Relaxed structures: amorphous Hf42Al29Zr20La9 oxynitride with 5% N

A learned potential made each cell by melting and quenching, and DFT then relaxed it at 0 K.

A cell of the glass, with its volume free (Al10Hf15La3N3O59Zr7), relaxed in r2SCAN+rVV10:
97
Lattice="10.6273 0 0 0 10.6273 0 0 0 10.6273" pbc="T T T"
O 9.355 2.06 0.088
O 4.068 1 0.268
O 9.811 5.148 0.414
Zr 10.532 7.054 0.408
O 10.195 9.231 0.442
O 2.341 9.103 0.471
O 1.418 1.02 0.707
O 5.373 9.432 0.694
Hf 4.753 2.796 0.889
Hf 7.736 5.422 0.882
Zr 7.346 8.648 0.987
Al 3.739 10.038 1.013
O 3.126 5.288 1.101
Al 0.951 10.014 1.117
Hf 7.896 1.73 1.357
O 8.651 7.166 1.431
O 5.751 4.84 1.943
O 8.091 3.747 2.061
O 3.151 2.949 2.214
O 0.927 6.876 2.193
O 7.742 10.432 2.247
O 6.025 2.107 2.384
Hf 1.307 1.974 2.496
O 6.33 7.812 2.618
O 3.542 10.263 2.718
O 9.842 1.839 2.807
O 0.82 3.951 2.92
O 0.776 10.234 2.864
Hf 2.688 4.898 2.998
Al 5.497 6.329 2.965
O 3.851 6.646 3.491
Hf 9.488 3.753 3.56
La 5.703 10.099 3.71
Hf 6.044 3.499 3.842
O 9.207 5.751 3.782
Hf 0.194 6.972 3.983
O 9.278 8.253 4.244
La 9.282 10.559 4.229
O 6.501 5.573 4.285
Hf 2.237 10.189 4.305
N 1.972 1.564 4.391
O 7.84 2.802 4.434
O 5.001 1.665 4.606
N 4.046 4.143 4.594
O 1.518 8.288 4.806
O 1.621 5.662 4.872
Al 3.422 2.415 4.976
Zr 7.878 6.885 5.077
O 3.923 9.278 5.144
O 6.779 8.484 5.304
Hf 3.406 7.384 5.391
O 9.72 4.015 5.62
O 6.713 0.302 5.823
O 9.388 1.399 5.941
O 0.824 10.287 6.037
Al 8.403 2.851 6.177
Al 5.572 1.576 6.331
O 6.432 3.205 6.397
O 10.364 7.118 6.405
O 4.835 6.537 6.511
Zr 0.829 4.62 6.624
O 3.887 2.354 6.736
Zr 4.479 4.494 6.702
Al 0.857 8.56 6.651
Al 0.198 1.151 6.85
Al 7.081 9.483 6.754
O 1.087 2.681 7.027
O 7.733 6.568 7.133
O 2.431 7.792 7.105
O 8.748 9.515 7.281
O 2.703 4.879 7.563
Al 9.37 6.674 7.828
O 8.538 2.885 7.972
O 5.843 1.297 8.054
O 10.203 5.136 8.107
O 6.096 8.934 8.12
O 5.732 4.866 8.301
O 0.772 8.998 8.418
Hf 5.928 6.91 8.482
O 0.037 0.835 8.58
Hf 6.703 3.119 8.731
O 3.709 10.056 8.941
La 2.423 1.677 9.064
Hf 2.622 8.364 9.074
Hf 9.578 9.769 9.07
O 4.042 6.88 9.245
O 9.343 7.602 9.293
Zr 5.703 0.035 9.592
Zr 9.869 3.597 9.608
O 4.062 3.458 9.738
O 1.304 3.702 9.792
Hf 2.801 5.146 9.809
O 1.48 6.711 9.819
O 7.806 4.399 9.858
O 7.698 10.014 10.058
O 6.692 6.93 10.376
N 6.483 1.987 10.479

A cell of the glass, with its volume free (Al10Hf15La3N3O59Zr7), relaxed in r2SCAN+rVV10:
97
Lattice="10.5952 0 0 0 10.5952 0 0 0 10.5952" pbc="T T T"
O 0.17 8.717 0.124
O 7.232 5.306 0.219
O 4.296 5.493 0.4
O 2.818 8.144 0.396
O 0.573 1.308 0.682
O 9.987 6.223 0.675
O 4.004 10.491 0.708
Hf 9.018 4.505 0.848
Zr 8.975 0.753 0.925
O 2.39 3.145 0.94
O 8.123 2.554 1.125
O 6.963 10.59 1.13
Al 9.497 7.847 1.234
La 5.406 1.69 1.318
O 5.746 8.001 1.289
O 1.905 5.846 1.493
Al 3.185 4.626 1.558
La 1.85 9.845 1.645
Hf 5.915 5.886 1.732
Al 7.145 8.989 1.956
O 9.032 9.546 1.982
O 4.834 4.118 2.284
O 8.09 7.34 2.431
Hf 1.064 2.699 2.517
O 10.122 4.04 2.459
O 7.547 4.695 2.63
O 0.136 7.892 2.727
O 9.789 1.475 2.805
O 1.516 0.946 3.422
O 2.555 4.117 3.359
O 3.983 1.776 3.451
O 6.669 1.941 3.464
Hf 8.411 2.884 3.48
O 3.257 9.447 3.536
N 5.688 6.547 3.715
Al 4.217 3.455 3.84
La 1.297 6.23 3.826
Hf 9.15 8.666 3.927
N 7.045 9.332 3.896
Zr 7.576 5.91 4.286
Zr 4.927 8.54 4.284
Al 10.45 1.112 4.502
O 0.435 2.972 4.597
O 10.48 9.898 4.651
Hf 3.048 0.542 4.77
O 3.429 7 4.849
O 9.307 6.847 4.896
Zr 6.81 0.574 5.012
O 8.716 1.427 5.021
O 8.152 4.071 5.115
O 5.049 4.126 5.196
O 4.895 10.488 5.231
Al 4.93 5.911 5.438
O 0.863 0.996 6.017
O 6.652 5.87 6.14
O 3.184 2.154 6.185
O 1.157 6.912 6.2
O 5.171 8.142 6.305
O 2.344 9.612 6.339
Al 0.506 9.866 6.391
Zr 1.264 2.974 6.478
O 6.061 1.97 6.75
Hf 6.932 3.91 6.795
O 9.863 8.705 6.8
O 7.33 10.244 6.809
Hf 9.885 6.57 6.945
Hf 2.945 7.527 6.919
O 0.001 4.592 6.975
O 4.012 5.854 6.973
Al 6.412 8.797 7.398
O 7.897 7.865 7.785
Hf 4.271 2.408 7.976
O 8.179 2.691 7.992
O 0.284 2.352 8.104
O 8.4 5.185 8.074
Al 2.413 10.179 8.126
O 5.508 4.122 8.23
Al 9.616 3.716 8.28
O 0.7 9.995 8.292
Hf 7.102 0.938 8.399
O 3.471 8.886 8.496
N 2.81 3.691 8.681
O 2.82 1.102 8.839
O 2.399 6.558 8.771
O 10.365 7.061 8.8
Hf 4.058 5.364 8.947
Hf 9.594 8.987 8.887
O 6.004 9.715 8.874
O 5.515 7.016 9.141
Hf 7.424 6.612 9.281
O 5.574 1.728 9.431
O 8.747 0.241 9.498
Hf 1.476 2.479 9.739
O 10.238 3.802 9.986
Zr 4.629 8.899 10.284
Zr 1.287 6.92 10.42
O 8.278 8.077 10.402

A cell of the glass, with its volume free (Al11Hf15La4N3O62Zr7), relaxed in r2SCAN+rVV10:
102
Lattice="10.924 0 0 0 10.924 0 0 0 10.924" pbc="T T T"
N 0.988 7.217 0.097
Hf 7.151 1.266 0.245
Al 10.365 0.726 0.283
O 2.394 9.678 0.275
O 0.889 4.418 0.374
O 4.531 3.048 0.477
La 9.537 3.929 0.535
Al 4.59 6.771 0.546
O 3.293 5.495 1.131
O 10.361 10.045 1.07
O 8.427 7.682 1.259
O 7.738 10.628 1.331
O 2.3 2.392 1.373
Hf 5.921 4.26 1.37
O 4.318 10.754 1.526
O 10.543 1.904 1.572
Hf 1.288 5.964 1.633
O 3.995 7.951 1.907
Al 3.125 9.49 1.873
O 6.379 1.9 2.005
O 5.928 6.332 1.968
Zr 4.166 1.787 2.062
O 10.026 5.617 2.301
O 7.714 4.336 2.399
Zr 8.775 9.444 2.362
Zr 8.041 6.271 2.858
Zr 0.954 2.314 3.089
O 4.993 3.557 3.111
O 1.404 4.347 3.144
O 2.159 9.732 3.272
O 0.976 6.96 3.389
Hf 5.138 7.464 3.55
O 7.197 8.401 3.518
O 2.947 1.724 3.737
O 10.343 9.246 3.84
Al 1.038 8.591 3.934
O 10.096 3.3 4.013
La 7.412 2.348 4.132
O 8.35 10.789 4.189
Hf 10.79 5.24 4.39
La 3.38 4.201 4.538
O 6.393 6.058 4.486
O 4.808 9.246 4.473
O 3.684 6.612 4.571
O 0.119 0.959 4.661
O 8.971 6.238 4.684
Zr 6.62 9.897 5.021
Al 9.953 10.554 4.988
O 5.829 0.809 5.122
La 3.282 0.07 5.405
O 1.37 3.075 5.421
O 1.653 8.471 5.64
Al 10.516 2.484 5.662
O 1.355 5.792 5.746
Al 2.639 6.989 5.925
O 8.817 1.965 6.023
Hf 7.402 6.524 6.15
O 10.302 4.375 6.381
N 6.798 8.554 6.626
O 10.106 9.674 6.56
O 3.327 4.59 6.806
O 3.498 1.641 7.139
Al 0.827 9.17 7.057
O 1.683 10.66 7.11
Zr 1.374 4.11 7.195
O 7.742 4.856 7.174
O 9.075 7.17 7.218
O 3.596 7.177 7.393
O 0.036 2.103 7.476
O 5.793 6.09 7.936
Hf 8.486 9.069 7.932
O 8.144 0.041 8.002
Hf 9.554 5.405 8.045
Hf 8.804 1.887 8.059
Al 4.12 5.42 8.123
O 6.869 2.537 8.207
Hf 5.303 8.159 8.235
O 4.433 9.939 8.209
Hf 1.683 1.196 8.448
O 0.567 5.628 8.436
Hf 4.933 1.818 8.535
O 1.173 8.325 8.556
O 4.777 3.809 8.862
O 1.901 3.191 8.983
O 9.146 3.69 9.044
Hf 6.795 4.5 9.101
Al 1.587 6.727 9.348
O 7.084 8.314 9.317
O 2.992 5.662 9.478
O 3.27 1.079 9.711
O 9.541 8.628 9.664
O 0.507 0.314 9.839
O 8.435 5.916 9.842
N 5.78 0.578 9.996
O 4.589 8.114 10.217
Hf 4.203 10.253 10.243
O 9.02 1.423 10.309
Al 8.283 7.59 10.409
Zr 0.528 9.078 10.505
O 5.676 5.528 10.623
Hf 2.758 3.827 10.731
O 7.175 3.406 10.863

A cell of the glass, with its volume free (Al10Hf15La3N3O59Zr7), relaxed in r2SCAN+rVV10:
97
Lattice="10.6448 0 0 0 10.6448 0 0 0 10.6448" pbc="T T T"
O 7.35 6.775 0.113
O 3.83 4.033 0.222
O 7.397 1.594 0.371
O 1.33 2.286 0.402
Al 0.065 3.66 0.358
Al 3.143 2.442 0.583
N 7.292 9.469 0.591
Hf 4.967 5.538 0.886
Al 8.411 8.033 0.938
O 4.854 7.622 0.976
Hf 6.117 0.334 1.319
Hf 7.763 3.479 1.276
O 4.345 1.382 1.404
Al 0.207 1.168 1.498
O 0.763 4.892 1.456
O 10.055 7.558 1.478
O 9.741 2.648 1.658
O 1.63 0.081 1.9
O 2.017 8.081 1.894
Al 10.242 5.978 2.197
O 8.691 5.158 2.335
O 3.477 5.849 2.288
O 2.665 2.687 2.445
O 6.071 4.709 2.377
Zr 3.816 7.883 2.748
O 4.872 9.804 2.703
O 7.913 7.887 2.791
O 9.976 0.461 2.98
Hf 3.23 0.636 3.016
Hf 2.146 4.452 3.001
O 7.209 0.227 3.086
O 7.111 2.666 3.064
La 0.362 8.941 3.336
Hf 7.205 6.037 3.476
O 0.294 6.293 3.793
Zr 8.563 1.534 3.95
Zr 6.594 9.084 3.865
N 5.546 7.257 3.978
O 2.866 9.28 4.156
Zr 5.608 3.255 4.408
O 0.873 3.759 4.413
O 3.713 4.307 4.405
O 1.799 0.951 4.518
O 4.377 1.537 4.641
O 8.994 3.485 5.075
O 6.335 4.918 5.181
O 8.248 6.431 5.166
Al 1.112 2.321 5.356
Zr 10.018 5.368 5.434
O 8.595 10.618 5.407
Al 2.16 10.129 5.503
O 6.939 1.949 5.606
O 0.577 9.468 5.65
N 6.464 8.936 5.895
Hf 6.13 6.906 6.119
Hf 3.173 4.634 6.309
O 10.536 1.601 6.412
Al 3.932 1.657 6.4
Al 10.063 10.548 6.351
O 1.26 5.236 6.464
O 2.351 2.676 6.564
O 4.23 6.454 6.706
Hf 6.966 0.043 6.826
O 4.698 3.276 6.777
O 2.896 0.181 6.891
Hf 8.11 3.078 6.922
O 10.198 7.01 6.894
O 5.206 0.765 7.401
O 9.327 4.568 7.504
O 7.263 6.891 7.926
O 9.8 9.939 7.942
O 8.151 1.401 8.065
O 6.75 4.042 8.056
Hf 8.998 8.026 8.122
O 3.219 4.838 8.344
Hf 0.581 5.656 8.332
Al 3.668 6.719 8.457
O 7.245 9.484 8.488
O 4.329 8.439 8.576
La 1.096 1.67 8.672
Hf 3.946 10.443 8.754
Hf 4.813 3.764 8.948
O 1.958 7.033 8.974
O 0.675 3.93 9.311
Hf 7.853 5.311 9.277
O 9.651 6.451 9.312
O 3.684 2.007 9.367
O 2.121 10.376 9.438
O 5.031 6.09 9.485
Zr 8.456 0.062 9.826
Zr 5.967 8.276 9.96
O 9.298 8.728 10.036
O 5.087 10.174 10.329
O 9.021 4.135 10.431
O 6.406 4.209 10.508
La 1.052 8.691 10.518
O 10.248 0.483 10.576

A cell of the glass, with its volume free (Al11Hf15La3N4O61Zr8), relaxed in r2SCAN+rVV10:
102
Lattice="10.7377 0 0 0 10.7377 0 0 0 10.7377" pbc="T T T"
Hf 1.343 0.635 0.055
Al 4.989 10.698 0.192
La 8.871 2.321 0.332
N 9.162 5.081 0.33
O 3.201 10.619 0.309
O 0.622 2.496 0.448
O 2.791 7.946 0.429
O 5.005 4.168 0.454
Zr 6.918 5.106 0.519
O 8.54 8.035 0.621
Hf 3.562 6.029 0.697
O 5.504 6.657 0.696
O 5.633 1.542 0.776
O 1.917 4.798 0.911
Zr 6.633 8.241 1.408
O 3.123 2.5 1.742
O 5.114 9.718 1.723
O 1.146 10.467 1.845
Zr 2.889 9.394 2.046
O 7.21 3.29 2.148
Hf 1.343 3.207 2.229
Hf 4.987 2.918 2.267
Hf 9.526 5.255 2.379
O 7.561 6.011 2.402
O 9.831 3.17 2.475
O 10.587 6.948 2.492
O 3.025 6.468 2.619
La 9.92 9.215 2.58
O 5.16 4.862 3.022
N 7.567 9.215 2.973
O 5.482 7.622 3.245
Al 1.377 6.645 3.333
Al 5.59 10.331 3.34
O 0.897 4.817 3.445
O 1.757 8.497 3.489
O 3.78 10.66 3.482
O 9.541 0.881 3.754
Al 6.798 5.004 3.791
O 6.679 0.936 3.883
Hf 8.184 2.461 3.857
O 1.54 2.052 3.995
O 4.359 2.348 4.082
O 8.592 4.621 4.256
Hf 4.179 6.34 4.271
Al 3.061 1.206 4.534
Hf 7.045 8.097 4.55
O 6.533 3.456 4.726
O 5.71 9.622 4.974
O 1.859 6.541 5.051
O 8.838 7.198 5.075
O 10.64 9.359 5.117
Zr 0.153 0.721 5.207
O 3.525 4.611 5.231
O 6.297 6.147 5.165
O 3.925 7.92 5.527
O 2.068 10.689 5.48
Al 6.928 0.237 5.611
Hf 1.396 4.374 5.585
Hf 1.943 8.592 5.672
Hf 4.923 3.305 5.865
Al 8.915 5.532 5.868
O 8.083 1.66 5.974
O 7.983 9.589 6.021
O 10.516 5.134 6.156
O 3.547 1.825 6.269
O 0.488 2.481 6.266
Hf 9.542 8.434 6.649
Al 4.836 9.056 6.556
O 7.788 4.518 6.891
O 5.699 10.704 7.027
O 0.792 8.081 7.256
O 10.367 0.245 7.447
O 4.943 5.06 7.373
O 6.104 8.095 7.376
O 1.938 4.606 7.502
O 8.747 6.683 7.487
O 5.864 2.633 7.626
Zr 6.624 6.14 7.56
N 3.242 9.276 7.633
Hf 7.894 2.678 7.741
Zr 3.405 0.581 7.842
Al 0.265 1.851 7.865
Al 3.466 4.841 8.252
Zr 6.998 9.884 8.54
O 9.818 2.853 8.69
N 8.87 8.926 8.662
O 1.701 1.38 8.777
O 7.741 0.956 8.894
O 3.579 3.346 9.124
Zr 2.007 8.034 9.066
Al 10.085 10.18 9.059
O 4.786 0.713 9.288
O 3.11 6.152 9.377
O 7.121 6.235 9.501
O 0.326 6.844 9.572
O 0.973 9.64 9.634
Hf 5.307 2.656 9.697
La 0.755 4.534 9.675
Hf 9.061 7.03 9.721
O 7.18 3.498 9.759
O 6.229 9.478 10.331
O 9.984 0.364 10.552

A cell of the glass, with its volume free (Al10Hf15La3N3O59Zr7), relaxed in r2SCAN+rVV10:
97
Lattice="10.7703 0 0 0 10.7703 0 0 0 10.7703" pbc="T T T"
O 7.508 4.029 0.149
O 9.894 0.527 0.176
O 9.952 8.049 0.228
Hf 8.341 1.967 0.315
Al 3.326 5.56 0.333
O 4.91 6.334 0.332
O 4.069 1.331 0.425
Hf 3.68 10.115 0.36
Hf 0.577 4.177 0.846
Al 6.866 10.071 0.827
O 1.721 10.313 0.805
Hf 8.649 6.644 0.928
O 7.285 8.356 0.93
Al 3.563 2.862 1.116
O 1.829 2.545 1.437
O 3.388 8.333 1.408
O 6.679 2.252 1.516
N 9.943 2.7 1.46
O 5.327 9.925 1.61
Hf 0.505 0.897 1.674
Al 6.476 4.119 1.666
O 2.372 5.157 1.846
Hf 5.338 7.797 1.816
La 1.157 8.011 1.838
O 6.86 5.949 1.944
O 7.918 0.17 1.957
O 4.701 3.875 2.11
O 10.058 5.296 2.069
O 10.419 9.895 2.586
O 8.924 7.38 2.923
Hf 9.539 3.599 3.313
O 7.459 3.975 3.254
O 4.438 6.767 3.34
Zr 7.05 1.637 3.418
Zr 8.377 9.367 3.353
O 1.204 0.791 3.597
Hf 3.487 4.969 3.609
O 6.559 8.067 3.566
Zr 7.639 6.097 3.924
O 8.869 1.788 3.963
O 1.493 8.629 4.129
O 6.647 10.596 4.195
O 0.449 3.362 4.335
Al 0.405 10.042 4.332
O 3.169 3.049 4.352
O 1.903 5.727 4.653
O 9.255 5.151 4.806
Al 5.234 7.63 4.763
O 5.109 4.587 4.899
O 4.403 9.162 5.047
N 9.451 9.529 4.996
Hf 1.707 1.872 5.218
O 6.119 2.192 5.354
Al 4.497 2.986 5.552
O 6.604 6.668 5.596
Hf 2.271 7.617 5.65
Zr 0.247 4.912 5.823
Zr 5.349 10.721 5.76
O 4.046 6.753 5.862
N 0.877 0.053 6.076
O 3.742 1.295 6.055
O 7.377 0.379 6.646
O 0.76 6.742 6.63
Zr 9.4 10.695 6.618
O 9.327 2.085 6.665
O 1.183 3.281 6.701
Hf 5.363 5.511 6.795
Hf 7.393 2.439 7.051
O 4.364 3.786 7.162
O 2.749 8.621 7.38
O 7.034 4.426 7.553
O 5.539 9.709 7.557
O 9.935 4.711 7.724
Hf 1.576 10.359 7.974
Hf 0.027 2.558 8.247
O 8.391 9.5 8.185
O 4.971 6.93 8.27
O 10.381 0.439 8.439
O 6.181 1.552 8.38
Al 4.272 8.763 8.364
Al 6.888 10.571 8.37
O 1.806 1.521 8.482
La 3.915 2.206 8.86
La 0.465 6.613 8.934
O 0.458 8.933 8.86
O 8.719 2.646 9.121
O 3.387 10.261 9.114
Hf 8.348 4.71 9.156
O 0.708 3.663 9.734
O 7.479 6.499 9.762
Al 5.831 7.095 9.793
Zr 9.609 9.719 9.786
O 5.164 8.747 10.02
O 7.413 0.063 10.122
O 9.779 5.453 10.398
O 3.575 3.943 10.453
O 1.961 6.46 10.51
